Relaxed point defects in Nb2O5 (C2)

Each is one defect in a periodic cell, named by the atoms that it adds and removes. Nearby atoms may have rearranged, and its site needn't be the most stable one. Unless it was free, the lattice is the bulk crystal's, which may come from another functional.

Nb in place of one O atom (Nb49O119, charge +3), loosely relaxed in r2SCAN:
168
Lattice="0 11.424 0 -14.3633 5.712 -0.0055 4.1883 5.712 14.489" pbc="T T T"
O -3.108 1.943 0.824
O -3.083 5.764 0.807
O -1.05 7.685 0.82
O -3.065 9.566 0.783
O -0.999 11.48 0.778
O -1.068 3.858 0.855
O -7.167 5.747 0.857
O -11.453 5.766 0.942
O -7.169 9.534 0.863
O -7.165 13.367 0.913
O -11.406 9.576 1.047
O -11.418 13.388 1.046
O -9.07 11.472 1.146
O -9.083 15.314 1.133
O -9.072 7.64 1.155
O -13.143 15.308 1.242
O -5.051 3.87 1.327
O -13.135 7.659 1.3
O -5.035 7.676 1.329
O -5.031 11.448 1.347
O -13.153 11.474 1.287
Nb -6.993 3.849 1.448
Nb -6.972 7.624 1.409
Nb -10.848 7.676 1.422
Nb -3.119 7.657 1.442
Nb -6.969 11.438 1.372
Nb -10.845 11.486 1.38
Nb -3.127 11.46 1.433
Nb -10.86 15.279 1.403
Nb -3.146 3.852 1.451
Nb -13.665 9.576 1.494
Nb -13.648 13.38 1.47
Nb -13.628 17.195 1.549
O -2.827 3.841 3.19
O -11.008 7.617 3.225
O -7.194 7.585 3.202
O -2.792 7.636 3.178
O -7.198 11.342 3.163
O -2.754 11.429 3.165
O -11.023 11.47 3.197
O -11.009 15.296 3.207
O -7.184 15.322 3.226
O 0.569 3.85 3.29
O 0.595 7.675 3.267
O 0.514 11.447 3.31
O -5.073 7.603 4.899
O -5.063 11.438 4.922
O -5.092 15.205 4.978
O -3.024 5.718 5.106
O -11.401 9.531 5.139
O -3.021 9.534 5.094
O -7.237 13.319 5.075
O -2.991 13.342 5.065
O -11.409 17.154 5.144
O 1.207 5.728 5.212
O 1.197 9.532 5.208
Nb -10.84 11.424 5.198
O -9.058 11.395 5.211
Nb -6.926 11.446 5.184
O -11.389 13.337 5.175
O 1.181 13.342 5.209
Nb -10.844 7.621 5.307
O -9.05 7.604 5.296
Nb -6.931 7.621 5.268
O -7.171 9.518 5.302
Nb -3.167 11.478 5.339
Nb -10.85 15.245 5.296
O -9.059 15.24 5.296
Nb 0.662 3.817 5.416
O -7.173 5.685 5.387
Nb 0.665 7.624 5.395
Nb -3.202 7.662 5.357
Nb -6.948 15.216 5.366
Nb -3.209 15.277 5.366
O -1.137 3.812 5.529
O -1.134 7.609 5.467
Nb 0.683 11.433 5.457
O -1.122 11.413 5.564
O -6.752 7.626 7.247
O -10.913 11.387 7.216
O -3.411 11.453 7.232
O -6.905 11.594 7.203
O -11.089 15.286 7.214
O -11.11 19.071 7.222
O 1.02 3.851 7.294
O -3.399 7.615 7.25
O 0.963 7.62 7.288
O 1.066 11.434 7.304
O -6.856 14.931 7.319
O -3.437 15.208 7.262
Nb -6.86 11.323 9.015
O -1.093 11.316 9.025
Nb -10.929 11.368 9.034
O -9.004 18.991 9.035
Nb -6.935 7.573 9.089
O -1.136 7.554 9.147
Nb -3.156 11.464 9.128
O -9.032 14.982 9.086
Nb -10.845 15.189 9.081
O -1.139 15.27 9.103
Nb -10.813 19 9.09
Nb -3.225 7.634 9.167
Nb 0.669 7.604 9.177
Nb 0.697 11.396 9.191
O -11.377 13.312 9.237
Nb -6.992 15.189 9.187
Nb -3.263 15.228 9.171
Nb 0.651 15.198 9.176
O 1.31 5.703 9.327
O -3.066 9.511 9.321
O -2.867 13.312 9.337
O 1.218 13.321 9.336
O -7.086 17.017 9.257
O -11.325 17.119 9.334
O -3.109 17.098 9.339
O -11.338 9.504 9.362
O -7.07 9.516 9.36
O 1.253 9.5 9.353
O -9.008 11.405 9.413
O -5.076 11.529 9.533
O -5.115 7.559 9.583
O -5.148 14.944 9.587
O -7.311 13.096 10.028
O -2.81 11.396 11.234
O -10.692 11.728 11.217
Nb -8.675 12.358 11.219
O -10.753 15.178 11.231
O 0.764 15.296 11.243
O -10.751 19.06 11.211
O -2.99 7.612 11.288
O 0.772 7.614 11.257
O 0.75 11.447 11.25
O -2.987 15.229 11.28
O -7.491 15.276 11.346
O -7.381 18.993 11.257
O -5.113 11.522 12.736
Nb 3.439 9.57 13.027
Nb -3.137 11.442 12.987
Nb 3.459 13.374 12.999
Nb -7.078 19.087 13.003
Nb 3.387 5.794 13.077
Nb 0.619 7.676 13.066
Nb -6.935 11.474 13.103
Nb 0.663 11.479 13.068
Nb -3.217 15.25 13.051
Nb -7.059 15.306 13.083
O -5.163 15.339 13.107
Nb 0.633 15.275 13.055
O 2.976 15.321 13.099
O -5.174 19.05 13.143
Nb -3.231 19.069 13.057
O 2.941 11.468 13.17
O 2.874 7.678 13.255
O -9.092 11.697 13.304
O -1.136 15.249 13.336
O -1.153 7.69 13.352
O 1.197 9.575 13.433
O -1.107 11.497 13.378
O 1.24 13.385 13.409
O 1.185 17.183 13.45
O -3.082 9.566 13.576
O -3.075 13.347 13.577
O -3.021 17.166 13.612
O -9.139 19.085 13.637
O -7.118 20.978 13.617
O -7.039 13.413 13.688
O -9.157 15.241 13.666
O -7.131 17.197 13.698

Nb in place of one O atom (Nb49O119, charge +5), loosely relaxed in r2SCAN:
168
Lattice="0 11.424 0 -14.3633 5.712 -0.0055 4.1883 5.712 14.489" pbc="T T T"
O -3.14 1.948 0.84
O -7.173 5.763 0.841
O -3.067 5.767 0.769
O -1.046 7.666 0.808
O -7.183 9.54 0.841
O -3.043 9.563 0.754
O -0.97 11.482 0.764
O -1.063 3.871 0.854
O -11.495 5.796 0.942
O -7.164 13.371 0.88
O -11.368 9.595 1.033
O -11.41 13.43 0.997
O -9.072 11.491 1.14
O -9.106 15.355 1.096
O -9.071 7.641 1.241
O -13.151 15.335 1.24
O -5.062 3.904 1.308
O -5.029 7.682 1.284
Nb -6.953 11.437 1.348
O -5.02 11.428 1.321
O -13.129 11.495 1.303
Nb -6.999 3.854 1.389
Nb -3.158 3.856 1.445
Nb -6.969 7.635 1.417
O -13.136 7.686 1.362
Nb -3.123 7.657 1.428
Nb -10.841 11.526 1.4
Nb -3.108 11.457 1.419
Nb -10.878 15.321 1.384
Nb -10.845 7.684 1.493
Nb -13.662 9.602 1.534
Nb -13.648 13.403 1.468
Nb -13.648 17.217 1.609
O -7.185 11.366 3.14
O -2.723 11.411 3.146
O -2.814 3.854 3.177
O -7.152 7.605 3.206
O -2.812 7.623 3.164
O -11.014 11.517 3.209
O -11.011 15.314 3.19
O -7.2 15.283 3.178
O 0.573 3.888 3.329
O -11.042 7.607 3.288
O 0.628 7.703 3.267
O 0.471 11.437 3.366
O -5.063 7.587 4.925
O -5.038 11.445 4.891
O -5.065 15.193 4.935
O -2.945 13.332 5.036
O -3.009 5.706 5.108
O -3.004 9.529 5.072
Nb -6.899 11.422 5.148
O -7.218 13.31 5.144
O -11.387 9.533 5.165
O 1.236 9.534 5.24
Nb -10.813 11.423 5.231
O -9.037 11.381 5.182
O -11.36 13.349 5.241
O -9.051 15.23 5.209
Nb -6.917 15.215 5.236
Nb -10.827 15.251 5.243
O -11.391 17.15 5.174
O -7.185 5.684 5.309
O 1.234 5.737 5.259
O -9.045 7.623 5.333
Nb -6.918 7.605 5.296
Nb -3.191 7.659 5.346
O -7.146 9.511 5.291
Nb -3.145 11.471 5.325
O 1.179 13.337 5.251
Nb 0.681 3.816 5.45
Nb -10.833 7.623 5.352
O -1.125 7.597 5.418
Nb 0.671 7.625 5.396
Nb -3.171 15.268 5.355
Nb 0.692 11.426 5.504
O -1.117 3.816 5.565
O -1.107 11.393 5.64
O -3.379 7.613 7.241
O -10.824 11.356 7.246
O -3.428 11.437 7.215
O -6.876 11.514 7.181
O -3.449 15.175 7.243
O 1.054 3.837 7.328
O -6.78 7.573 7.271
O 0.899 7.675 7.301
O -6.888 15.056 7.263
O -10.862 15.368 7.261
O -11.147 19.02 7.264
O 1.121 11.391 7.352
Nb -6.891 11.306 8.986
O -1.108 11.317 9.032
O -9.036 18.937 9.028
Nb -6.973 7.555 9.12
Nb -10.969 11.343 9.067
Nb -3.197 11.418 9.105
O -11.436 13.305 9.123
Nb -10.879 15.164 9.067
Nb -6.983 15.165 9.091
Nb -3.273 15.212 9.145
O -1.15 15.174 9.087
Nb -10.827 18.953 9.12
O -1.142 7.536 9.208
Nb -3.24 7.608 9.152
Nb 0.659 7.579 9.188
Nb 0.671 11.374 9.217
Nb 0.632 15.15 9.191
O 1.295 5.677 9.312
O -3.023 9.476 9.315
O -2.982 13.279 9.337
O -9.029 14.565 9.317
O -3.064 17.08 9.304
O -11.286 9.493 9.387
O -7.251 9.495 9.402
O 1.333 9.49 9.384
O 1.235 13.285 9.366
O -7.266 16.976 9.398
O -5.102 11.327 9.526
O -11.255 17.047 9.496
O -5.144 7.534 9.562
O -9.019 11.624 9.571
O -5.166 15.067 9.581
O -7.125 13.119 9.806
Nb -8.902 13.109 10.914
O -2.863 11.382 11.23
O -10.83 11.913 11.165
O 0.787 15.303 11.237
O -10.733 19.096 11.221
O -3.056 7.586 11.281
O 0.81 7.64 11.267
O 0.738 11.409 11.256
O -2.96 15.22 11.256
O -7.394 18.997 11.285
O -10.389 14.674 11.381
O -7.714 14.818 11.518
O -5.179 11.532 12.734
Nb 3.416 5.847 13.012
Nb -3.172 11.449 12.976
O 2.991 11.416 13.026
Nb 3.459 13.392 12.999
Nb -3.202 15.247 13.018
O -5.189 15.351 12.964
Nb -7.094 19.123 13.02
Nb -3.25 19.067 13.047
Nb 0.604 7.679 13.072
Nb 3.467 9.537 13.11
Nb 0.644 11.477 13.073
Nb -6.995 11.586 13.077
O -9.089 11.965 13.089
Nb 0.641 15.285 13.053
O 3.033 15.364 13.069
Nb -7.037 15.29 13.167
O -5.208 19.138 13.183
O -1.178 7.698 13.317
O -1.132 11.529 13.342
O -1.132 15.25 13.312
O 2.831 7.673 13.372
O 1.202 9.577 13.441
O 1.273 13.383 13.376
O 1.188 17.187 13.43
O -7.188 21.119 13.509
O -3.092 9.578 13.567
O -3.131 13.359 13.559
O -3.059 17.166 13.59
O -9.14 19.109 13.649
O -7.13 17.199 13.652
O -6.934 13.407 13.807
O -9.155 15.254 13.77

Nb in place of one O atom (Nb49O119, charge +7), loosely relaxed in r2SCAN:
168
Lattice="0 11.424 0 -14.3633 5.712 -0.0055 4.1883 5.712 14.489" pbc="T T T"
O -7.135 5.723 0.717
O -3.096 1.923 0.824
O -0.986 3.786 0.843
O -0.987 7.667 0.845
O -3.1 9.523 0.819
O -1.063 11.434 0.765
O -4.81 4.296 0.937
O -4.811 7.151 0.935
O -6.995 9.496 0.862
O -6.999 13.374 0.861
O -11.377 5.726 0.993
O -11.41 9.533 1.06
O -9.025 11.435 1.104
O -11.408 13.342 1.059
O -2.667 5.726 1.24
O -8.96 7.619 1.176
O -8.961 15.253 1.177
Nb -6.88 3.858 1.307
O -13.124 7.63 1.278
Nb -10.758 7.617 1.327
Nb -6.881 7.589 1.309
O -13.137 11.438 1.319
O -13.121 15.245 1.276
Nb -10.758 15.258 1.327
Nb -10.789 11.437 1.398
Nb -6.935 11.435 1.403
O -4.98 11.437 1.408
Nb -13.632 17.149 1.371
Nb -3.094 11.434 1.512
Nb -2.967 3.748 1.568
Nb -2.97 7.702 1.57
Nb -13.528 9.527 1.619
Nb -13.526 13.348 1.616
O -6.868 7.6 3.075
O -10.997 7.657 3.132
O -7.276 11.441 3.146
O -11.001 15.218 3.131
O -6.874 15.278 3.073
O -10.955 11.436 3.222
O -2.726 11.435 3.231
O 0.471 11.437 3.168
O -2.818 3.562 3.293
O -2.826 7.904 3.293
O 0.63 3.852 3.379
O 0.637 7.602 3.377
O -5.068 11.449 4.768
O -7.205 5.733 5.027
O -2.905 5.738 4.993
O -5.018 7.598 5
O -5.022 15.285 4.987
O -11.369 17.152 5.042
O -7.151 9.53 5.076
O 1.201 9.55 5.143
O 1.201 13.33 5.139
O -7.157 13.36 5.078
Nb -10.814 7.622 5.155
O -9.033 7.652 5.169
O -11.4 9.53 5.198
Nb 0.615 11.44 5.161
O -11.399 13.347 5.197
O -9.035 15.236 5.167
Nb -10.816 15.259 5.153
Nb -6.89 7.628 5.267
O -2.98 9.542 5.346
Nb -10.831 11.439 5.276
Nb -6.914 11.449 5.254
O -2.976 13.36 5.323
Nb -6.892 15.269 5.263
O -9.057 11.442 5.412
Nb -3.279 11.479 5.434
O 1.158 5.726 5.456
Nb -3.17 7.639 5.475
Nb -3.173 15.317 5.46
O -1.073 3.821 5.584
Nb 0.709 3.784 5.589
O -1.072 7.632 5.57
Nb 0.711 7.667 5.58
O -1.126 11.441 5.557
O 1.15 11.45 7.115
O -6.793 7.584 7.188
O -11.213 11.435 7.236
O -6.743 11.451 7.179
O -3.801 11.469 7.247
O -11.041 15.317 7.154
O -6.796 15.324 7.185
O -11.032 18.985 7.157
O -3.365 7.452 7.326
O -3.391 15.447 7.314
O 0.976 8.047 7.471
O 0.976 14.821 7.479
O -1.439 11.391 8.676
Nb 0.328 11.416 8.717
Nb -10.74 15.092 8.937
Nb -10.729 19.214 8.939
O -9.085 11.436 8.995
Nb -7.012 11.48 9.05
O -9.006 14.904 9.05
O -9.001 19.435 9.048
Nb -6.914 7.624 9.075
Nb -10.868 11.437 9.052
Nb -3.497 11.572 9.14
Nb -6.931 15.337 9.068
Nb -3.279 7.7 9.233
O -1.147 15.06 9.241
Nb -3.266 15.418 9.232
O 0.934 5.739 9.275
Nb 0.613 7.655 9.313
O -1.139 7.894 9.252
O -6.995 9.526 9.284
O -3.265 9.546 9.26
O -7.027 13.389 9.272
O -3.195 13.414 9.264
Nb 0.608 15.257 9.311
O -7.502 17.171 9.26
O -11.477 9.538 9.359
O -11.47 13.338 9.356
O -10.814 17.155 9.396
O -2.704 17.188 9.406
O -5.12 7.341 9.605
O -5.129 15.586 9.597
O 1.239 10.045 9.792
O -5.25 11.481 9.785
O 1.203 12.775 9.835
Nb 2.405 11.441 10.946
O -10.885 11.437 11.198
O -7.557 11.449 11.248
O -2.98 11.431 11.173
O -2.992 7.632 11.303
O 0.852 7.808 11.302
O 0.848 15.055 11.293
O -3.011 15.243 11.305
O -7.374 15.28 11.266
O -11.009 15.45 11.26
O -11.005 18.848 11.259
O -7.378 19.039 11.266
Nb -3.306 11.432 12.925
O -1.127 11.433 12.929
Nb 3.404 5.724 12.983
Nb -7.134 11.44 12.954
O -5.217 11.437 12.996
O 2.684 11.438 12.995
Nb -7.06 15.26 12.999
Nb -7.057 19.043 12.998
Nb 0.62 7.67 13.123
Nb -3.248 15.242 13.064
Nb 0.617 15.199 13.116
Nb -3.243 19.046 13.063
O 2.956 7.672 13.159
Nb 3.415 9.493 13.236
Nb 3.415 13.38 13.24
O -5.176 15.238 13.19
O 2.954 15.199 13.154
O -5.172 19.052 13.176
O -1.133 7.615 13.315
O -1.135 15.254 13.308
O 1.207 17.146 13.365
O -3.024 9.545 13.512
O 1.142 9.623 13.536
O -3.022 13.321 13.511
O 1.141 13.25 13.534
O -9.186 11.435 13.611
O -7.127 13.347 13.643
O -9.171 15.292 13.593
O -3.032 17.146 13.613
O -9.171 19.008 13.595
O -7.123 20.953 13.643
O -7.119 17.151 13.677
Nb 0.249 11.437 14.019

Nb in place of one O atom (Nb49O119, charge -1), loosely relaxed in r2SCAN:
168
Lattice="0 11.424 0 -14.3633 5.712 -0.0055 4.1883 5.712 14.489" pbc="T T T"
O -3.096 1.921 0.814
O -1.008 3.816 0.846
O -7.021 5.725 0.839
O -3.077 5.727 0.816
O -1.008 7.633 0.844
O -3.099 9.529 0.81
O -1.094 11.421 0.831
O -7.182 9.519 0.889
O -7.178 13.356 0.89
O -9.054 7.382 1.119
O -13.092 7.64 1.136
O -11.384 9.524 1.06
O -9.047 11.438 1.148
O -11.384 13.35 1.059
O -13.091 15.235 1.136
O -9.055 15.488 1.123
Nb -10.863 7.431 1.223
Nb -10.864 15.442 1.222
Nb -13.485 17.151 1.246
O -13.121 11.438 1.297
O -5.022 11.428 1.306
Nb -6.989 3.831 1.415
O -5.024 3.818 1.366
Nb -3.116 3.822 1.441
Nb -6.99 7.623 1.415
O -5.026 7.631 1.368
Nb -3.117 7.638 1.44
Nb -10.822 11.437 1.436
Nb -6.939 11.438 1.418
Nb -3.049 11.442 1.445
Nb -13.573 9.527 1.462
Nb -13.574 13.351 1.461
O -2.778 3.828 3.181
O -7.234 7.636 3.19
O -2.777 7.65 3.18
O -7.192 11.445 3.193
O 0.665 11.441 3.242
O -2.792 11.452 3.198
O -7.23 15.257 3.19
O 0.641 3.751 3.265
O -10.932 7.616 3.255
O 0.64 7.7 3.264
O -10.951 11.437 3.256
O -10.934 15.253 3.254
Nb -11.644 17.147 3.252
O -5.073 7.593 4.877
O -5.09 11.449 4.916
O -5.073 15.303 4.883
O -7.235 5.745 5.146
O -2.973 5.748 5.093
O -3.061 9.552 5.104
O -3.055 13.37 5.104
O 1.134 5.725 5.17
O -7.171 9.546 5.153
O -11.437 9.565 5.172
O 1.219 9.552 5.191
O -11.438 13.308 5.17
O 1.219 13.322 5.19
O -7.174 13.368 5.152
Nb -6.929 7.67 5.296
Nb -10.852 11.437 5.318
Nb -6.951 11.485 5.312
Nb -6.931 15.298 5.297
Nb 0.656 3.814 5.376
Nb 0.655 7.635 5.373
Nb -10.829 7.705 5.354
O -9.036 7.668 5.388
Nb -3.215 7.681 5.351
O -9.055 11.444 5.394
Nb 0.622 11.437 5.4
Nb -3.227 11.496 5.361
Nb -10.829 15.169 5.352
O -9.037 15.223 5.386
Nb -3.211 15.308 5.353
O -11.361 17.149 5.413
O -1.143 3.784 5.455
O -1.144 7.674 5.453
O -1.183 11.435 5.472
O -6.749 7.635 7.223
O -3.42 7.639 7.239
O -11.196 11.436 7.221
O -6.782 11.457 7.235
O -6.754 15.278 7.224
O -3.417 15.283 7.24
O 0.949 3.805 7.264
O 0.948 7.642 7.262
O 0.88 11.44 7.288
O -3.425 11.463 7.256
O -11.132 15.112 7.255
O -11.133 19.181 7.256
O -9.062 11.44 8.977
O -9.039 15.242 9.045
O -9.038 19.059 9.043
Nb -6.969 7.671 9.11
O -1.132 7.653 9.13
Nb -10.862 11.435 9.093
Nb -6.986 11.484 9.135
Nb -10.847 15.233 9.118
O -1.132 15.235 9.13
Nb -6.971 15.295 9.11
Nb -10.846 19.061 9.119
Nb 0.668 7.634 9.161
Nb -3.242 7.685 9.167
O -1.139 11.444 9.182
Nb 0.66 11.438 9.188
Nb -3.252 11.497 9.174
Nb 0.668 15.241 9.163
Nb -3.241 15.307 9.168
O 1.187 5.725 9.333
O -11.393 9.543 9.348
O 1.221 9.537 9.341
O -3.005 9.553 9.309
O -11.394 13.329 9.348
O 1.222 13.337 9.345
O -3.004 13.368 9.313
O -11.361 17.148 9.252
O -2.969 17.172 9.318
O -7.155 9.543 9.365
O -7.155 13.367 9.369
O -7.173 17.167 9.374
O -5.104 7.623 9.571
O -5.115 11.449 9.594
O -5.104 15.271 9.568
O -10.828 11.438 11.224
O -7.496 11.446 11.235
O -10.781 15.253 11.239
O -10.779 19.038 11.239
O -2.983 7.632 11.285
O 0.754 7.65 11.255
O -2.928 11.443 11.275
O 0.834 11.436 11.263
O 0.752 15.226 11.256
O -7.349 15.272 11.307
O -2.985 15.26 11.286
O -7.35 19.046 11.307
Nb 3.419 5.723 13.021
Nb 3.465 9.531 13.039
Nb -7.017 11.438 12.968
O -5.127 11.435 12.994
Nb -3.172 11.438 13.046
Nb 3.465 13.34 13.039
Nb 0.648 7.635 13.062
Nb 0.683 11.437 13.07
Nb -3.2 15.248 13.063
Nb 0.647 15.238 13.064
Nb -7.045 15.262 13.052
Nb -7.044 19.039 13.051
Nb -3.199 19.053 13.062
O 2.926 7.633 13.199
O 2.955 11.435 13.218
O -5.139 15.241 13.166
O 2.925 15.236 13.191
O -5.138 19.056 13.163
O -1.097 11.435 13.306
O -1.128 7.65 13.355
O -1.13 15.22 13.355
O 1.183 17.149 13.406
O 1.224 9.534 13.452
O 1.223 13.339 13.451
O -3.036 9.536 13.585
O -9.132 11.436 13.552
O -7.067 13.328 13.611
O -3.036 13.339 13.584
O -9.111 15.251 13.621
O -3.016 17.15 13.598
O -9.111 19.047 13.621
O -7.068 20.972 13.611
O -7.084 17.15 13.668

Nb in place of one O atom (Nb49O119, charge +2, atomic moments summing to 0.8 μB), loosely relaxed in r2SCAN:
168
Lattice="0 11.424 0 -14.3633 5.712 -0.0055 4.1883 5.712 14.489" pbc="T T T"
O -3.076 1.907 0.838
O -7.055 5.727 0.824
O -3.075 9.544 0.837
O -1.046 11.437 0.815
O -1.021 3.749 0.865
O -3.013 5.726 0.862
O -1.021 7.702 0.864
O -7.146 9.527 0.884
O -7.145 13.351 0.885
O -11.395 5.725 1.004
O -11.403 9.532 1.048
O -11.403 13.342 1.048
O -9.038 7.6 1.105
O -9.059 11.438 1.148
O -9.038 15.276 1.106
O -13.11 7.628 1.281
O -13.141 11.437 1.305
O -5.018 11.438 1.344
O -13.11 15.247 1.281
Nb -6.952 3.827 1.407
O -4.995 3.841 1.353
Nb -10.814 7.625 1.353
Nb -6.952 7.628 1.408
O -4.996 7.613 1.355
Nb -10.832 11.436 1.408
Nb -6.963 11.439 1.409
Nb -10.814 15.248 1.354
Nb -13.63 17.149 1.416
Nb -3.099 3.795 1.495
Nb -3.099 7.659 1.495
Nb -13.606 9.527 1.535
Nb -3.112 11.438 1.466
Nb -13.605 13.347 1.535
O -2.746 3.806 3.223
O -10.955 7.622 3.174
O -7.204 7.606 3.174
O -2.745 7.665 3.223
O -10.995 11.435 3.219
O -7.206 11.443 3.178
O -2.781 11.445 3.201
O 0.595 11.437 3.22
O -10.956 15.247 3.175
O -7.202 15.284 3.174
O 0.586 3.826 3.315
O 0.586 7.625 3.316
O -5.065 7.618 4.88
O -5.084 11.449 4.924
O -5.065 15.281 4.882
O -2.984 5.745 5.103
O -11.415 9.534 5.134
O -7.189 9.545 5.131
O -3.026 9.546 5.129
O -11.414 13.34 5.134
O -7.192 13.365 5.127
O -3.026 13.37 5.125
O -11.387 17.149 5.122
O -7.215 5.743 5.178
Nb -10.839 7.634 5.202
O 1.188 9.539 5.159
O 1.188 13.335 5.158
Nb -10.84 15.243 5.203
O 1.157 5.725 5.279
O -9.056 7.653 5.33
Nb -6.918 7.67 5.295
Nb -10.864 11.438 5.288
O -9.074 11.445 5.333
Nb 0.649 11.437 5.275
Nb -6.957 11.481 5.288
O -9.057 15.239 5.33
Nb -6.92 15.291 5.295
Nb -3.211 7.678 5.39
O -1.135 11.439 5.406
Nb -3.222 11.493 5.355
Nb -3.21 15.305 5.389
O -1.132 3.81 5.547
Nb 0.664 3.809 5.472
O -1.131 7.644 5.547
Nb 0.665 7.641 5.472
O -11.178 15.219 7.145
O -11.178 19.075 7.145
O -6.718 7.662 7.218
O -11.174 11.435 7.208
O 0.935 11.437 7.217
O -6.84 11.459 7.21
O -3.33 11.456 7.242
O -6.72 15.249 7.218
O 0.991 3.694 7.347
O -3.449 7.626 7.267
O 0.991 7.754 7.347
O -3.448 15.293 7.267
Nb -10.81 15.149 8.949
O -9.023 15.163 8.917
Nb -10.81 19.148 8.949
O -9.024 19.143 8.919
O -9.064 11.439 9.003
Nb 0.635 11.437 9.039
Nb -6.941 7.669 9.099
Nb -10.855 11.436 9.069
Nb -6.987 11.483 9.099
Nb -6.945 15.294 9.098
Nb 0.665 7.65 9.248
Nb -3.246 7.682 9.187
O -1.115 7.701 9.161
Nb -3.253 11.502 9.168
O -1.117 15.193 9.159
Nb 0.663 15.225 9.247
Nb -3.244 15.319 9.186
O -11.289 17.149 9.179
O 1.159 5.725 9.337
O -11.385 9.54 9.331
O -3.008 9.549 9.297
O -1.134 11.445 9.316
O -11.384 13.332 9.331
O -3.007 13.375 9.296
O -7.25 17.167 9.318
O -2.895 17.174 9.31
O -7.141 9.545 9.371
O -7.144 13.366 9.375
O 1.281 9.617 9.518
O -5.123 11.45 9.481
O 1.28 13.256 9.516
O -5.104 7.578 9.609
O -5.105 15.329 9.606
O -10.788 11.436 11.195
Nb 2.681 11.435 11.234
O -10.727 15.368 11.196
O -10.727 18.926 11.196
O -2.977 7.631 11.293
O 0.782 7.655 11.3
O -7.375 11.445 11.279
O -3.156 11.444 11.257
O 0.781 15.218 11.299
O -7.421 15.282 11.276
O -2.979 15.258 11.293
O -7.421 19.036 11.276
O -1.082 11.434 12.9
Nb 3.442 5.725 12.988
Nb -7.064 11.438 13.019
Nb -3.222 11.439 13.038
Nb -7.083 15.256 13.012
Nb -7.082 19.045 13.012
Nb 0.616 7.619 13.115
O -5.175 15.232 13.131
Nb -3.237 15.246 13.06
Nb 0.615 15.255 13.114
O -5.174 19.065 13.131
Nb -3.236 19.057 13.061
O 2.919 7.616 13.17
Nb 3.43 9.489 13.15
O -5.168 11.435 13.189
Nb 3.432 13.384 13.151
O 2.918 15.256 13.168
Nb 0.679 11.437 13.251
O -1.152 7.596 13.367
O 3.012 11.437 13.413
O -1.152 15.278 13.366
O 1.205 17.149 13.448
O 1.176 9.514 13.536
O 1.175 13.359 13.535
O -3.005 9.54 13.579
O -9.146 11.436 13.621
O -7.113 13.348 13.648
O -3.004 13.336 13.577
O -9.135 15.264 13.637
O -3.069 17.151 13.602
O -9.134 19.036 13.637
O -7.112 20.951 13.649
O -7.098 17.15 13.667
